Relaxed structures: P21/m ZrSe3(001) on P42/mnm SnO2(100)

3 cells of ZrSe3(001) on 4 of SnO2(100), with [1-10] along [001]; the film is strained by +2.7% and −2.9% in the plane and +0.5% along its normal. The learned potential PET-MAD placed the film on the substrate, for up to three pairs of terminations. DFT then relaxed up to 6 Å on each side of the interface, with the rest of the substrate held and the rest of the film rigid, and the same atoms of each slab alone.

The interface (64 O, 54 Se, 32 Sn and 18 Zr atoms), relaxed in r2SCAN+rVV10:
168
Lattice="6.4097 0 0 0 9.5039 0 0 0 60.48" pbc="T T F"
O 3.204 1.725 6.819
O 6.409 1.725 6.819
O 3.204 6.477 6.819
O 6.409 6.477 6.819
Sn 1.601 2.321 7.853
Sn 4.806 2.321 7.853
Sn 1.601 7.073 7.853
Sn 4.806 7.073 7.853
O 0 3.425 8.712
O 3.205 3.425 8.712
O 0 8.177 8.712
O 3.205 8.177 8.712
O 1.601 0.973 9.37
O 4.806 0.973 9.37
O 1.601 5.725 9.37
O 4.806 5.725 9.37
Sn 3.203 0.005 10.255
Sn 6.408 0.005 10.255
Sn 3.203 4.757 10.255
Sn 6.408 4.757 10.255
O 1.601 3.822 11.162
O 4.806 3.822 11.162
O 1.601 8.574 11.162
O 4.806 8.574 11.162
O 0 1.451 11.714
O 3.205 1.451 11.714
O 0 6.203 11.714
O 3.205 6.203 11.714
Sn 1.602 2.376 12.627
Sn 4.807 2.376 12.627
Sn 1.602 7.128 12.627
Sn 4.807 7.128 12.627
O 0 3.3 13.55
O 3.205 3.3 13.55
O 0 8.052 13.55
O 3.205 8.052 13.55
O 1.602 0.923 14.079
O 4.807 0.923 14.079
O 1.602 5.676 14.079
O 4.807 5.676 14.079
Sn 0 0 15.003
Sn 3.205 0 15.003
Sn 0 4.752 15.003
Sn 3.205 4.752 15.003
O 1.602 3.828 15.926
O 4.807 3.828 15.926
O 1.602 8.58 15.926
O 4.807 8.58 15.926
O 0 1.452 16.455
O 3.205 1.452 16.455
O 0 6.204 16.455
O 3.205 6.204 16.455
Sn 1.602 2.376 17.379
Sn 4.807 2.376 17.379
Sn 1.602 7.128 17.379
Sn 4.807 7.128 17.379
O 0 3.3 18.302
O 3.205 3.3 18.302
O 0 8.052 18.302
O 3.205 8.052 18.302
O 1.602 0.923 18.831
O 4.807 0.923 18.831
O 1.602 5.676 18.831
O 4.807 5.676 18.831
Sn 0 0 19.755
Sn 3.205 0 19.755
Sn 0 4.752 19.755
Sn 3.205 4.752 19.755
O 1.603 3.824 20.667
O 4.807 3.824 20.663
O 1.603 8.576 20.669
O 4.807 8.575 20.667
O 0.003 1.441 21.221
O 3.203 1.441 21.221
O 0.003 6.191 21.225
O 3.203 6.192 21.224
Sn 1.602 2.385 22.126
Sn 4.808 2.381 22.119
Sn 1.602 7.135 22.13
Sn 4.807 7.132 22.124
O 3.209 3.356 23.004
O 6.406 3.357 23.003
O 3.207 8.107 23.009
O 6.407 8.108 23.01
O 1.603 1.062 23.679
O 4.806 1.06 23.67
O 1.604 5.817 23.692
O 4.806 5.806 23.672
Sn 0 4.694 24.521
Sn 3.205 4.689 24.523
Sn 0.001 9.454 24.521
Sn 3.202 9.45 24.52
O 1.6 4.018 25.512
O 1.6 8.806 25.534
O 4.81 4.095 25.564
O 4.807 8.852 25.554
Se 0.854 1.29 28.345
Se 5.279 2.542 28.413
Se 3.008 4.465 28.425
Se 1.024 5.718 28.377
Se 5.13 7.606 28.435
Se 3.168 8.889 28.431
Zr 5.222 0.326 30.02
Zr 0.939 3.5 30.003
Zr 3.075 6.674 30.032
Se 3.076 1.916 31.021
Se 5.215 5.084 31.027
Se 0.942 8.254 31.028
Se 6.289 1.92 31.989
Se 2.005 5.078 31.995
Se 4.15 8.256 32.006
Zr 2.01 0.332 32.998
Zr 4.146 3.5 32.998
Zr 6.283 6.668 32.998
Se 4.09 1.316 34.613
Se 2.083 2.509 34.643
Se 6.226 4.484 34.613
Se 4.22 5.677 34.643
Se 1.953 7.652 34.613
Se 6.356 8.845 34.643
Se 2.162 0.077 37.906
Se 6.302 2.044 37.877
Se 4.298 3.245 37.906
Se 2.029 5.212 37.877
Se 0.025 6.412 37.906
Se 4.165 8.38 37.877
Zr 4.235 1.053 39.522
Zr 6.372 4.221 39.522
Zr 2.099 7.389 39.522
Se 2.1 2.639 40.528
Se 4.237 5.807 40.528
Se 6.373 8.975 40.528
Se 5.31 2.635 41.502
Se 1.037 5.803 41.502
Se 3.173 8.971 41.502
Zr 1.037 1.053 42.509
Zr 3.173 4.221 42.509
Zr 5.31 7.389 42.509
Se 3.116 2.037 44.124
Se 5.253 5.205 44.124
Se 0.98 8.373 44.124
Se 5.383 0.063 44.154
Se 1.11 3.231 44.154
Se 3.246 6.399 44.154
Se 1.189 0.798 47.417
Se 5.329 2.765 47.389
Se 3.325 3.966 47.417
Se 1.056 5.933 47.389
Se 5.462 7.134 47.417
Se 3.192 9.101 47.389
Zr 3.262 1.774 49.033
Zr 5.399 4.942 49.033
Zr 1.125 8.111 49.033
Se 5.398 0.192 50.05
Se 1.125 3.36 50.05
Se 3.262 6.528 50.05
Se 2.195 0.19 51.001
Se 4.331 3.358 51.001
Se 0.058 6.526 51.001
Zr 0.056 1.776 52.03
Zr 2.193 4.944 52.03
Zr 4.329 8.112 52.03
Se 4.425 0.846 53.643
Se 2.102 2.716 53.646
Se 0.151 4.014 53.643
Se 4.239 5.884 53.646
Se 2.288 7.182 53.643
Se 6.375 9.052 53.646

The strained slab of P21/m ZrSe3(001) alone (54 Se and 18 Zr atoms), relaxed in r2SCAN+rVV10:
72
Lattice="6.4097 0 0 0 9.5039 0 0 0 38.4" pbc="T T F"
Se 0.853 1.284 6.582
Se 5.298 2.564 6.589
Se 2.99 4.453 6.582
Se 1.025 5.733 6.589
Se 5.126 7.621 6.582
Se 3.161 8.901 6.589
Zr 5.214 0.339 8.202
Zr 0.941 3.507 8.201
Zr 3.078 6.675 8.202
Se 3.076 1.923 9.211
Se 5.213 5.091 9.211
Se 0.94 8.259 9.211
Se 6.283 1.923 10.177
Se 2.01 5.091 10.177
Se 4.147 8.258 10.177
Zr 2.009 0.338 11.183
Zr 4.145 3.506 11.183
Zr 6.282 6.674 11.183
Se 4.088 1.322 12.798
Se 2.082 2.515 12.828
Se 6.225 4.49 12.798
Se 4.218 5.683 12.828
Se 1.952 7.658 12.798
Se 6.355 8.851 12.828
Se 2.161 0.083 16.091
Se 6.301 2.05 16.063
Se 4.297 3.251 16.091
Se 2.028 5.218 16.063
Se 0.024 6.418 16.091
Se 4.164 8.386 16.063
Zr 4.234 1.059 17.707
Zr 6.371 4.227 17.707
Zr 2.098 7.395 17.707
Se 2.099 2.645 18.713
Se 4.236 5.813 18.713
Se 6.372 8.981 18.713
Se 5.309 2.641 19.687
Se 1.036 5.809 19.687
Se 3.172 8.977 19.687
Zr 1.036 1.059 20.694
Zr 3.172 4.227 20.694
Zr 5.309 7.395 20.694
Se 5.382 0.069 22.339
Se 3.115 2.043 22.309
Se 1.109 3.237 22.339
Se 5.252 5.211 22.309
Se 3.245 6.405 22.339
Se 0.979 8.379 22.309
Se 1.188 0.804 25.602
Se 5.327 2.771 25.574
Se 3.324 3.972 25.602
Se 1.054 5.939 25.574
Se 5.461 7.14 25.602
Se 3.191 9.107 25.574
Zr 3.261 1.78 27.219
Zr 5.398 4.948 27.219
Zr 1.124 8.116 27.219
Se 5.397 0.198 28.236
Se 1.124 3.366 28.236
Se 3.261 6.534 28.236
Se 2.193 0.196 29.186
Se 4.33 3.364 29.186
Se 0.057 6.532 29.186
Zr 0.055 1.782 30.215
Zr 2.192 4.95 30.215
Zr 4.328 8.118 30.215
Se 4.423 0.852 31.828
Se 2.101 2.722 31.831
Se 0.15 4.02 31.828
Se 4.237 5.89 31.831
Se 2.287 7.188 31.828
Se 6.374 9.058 31.831
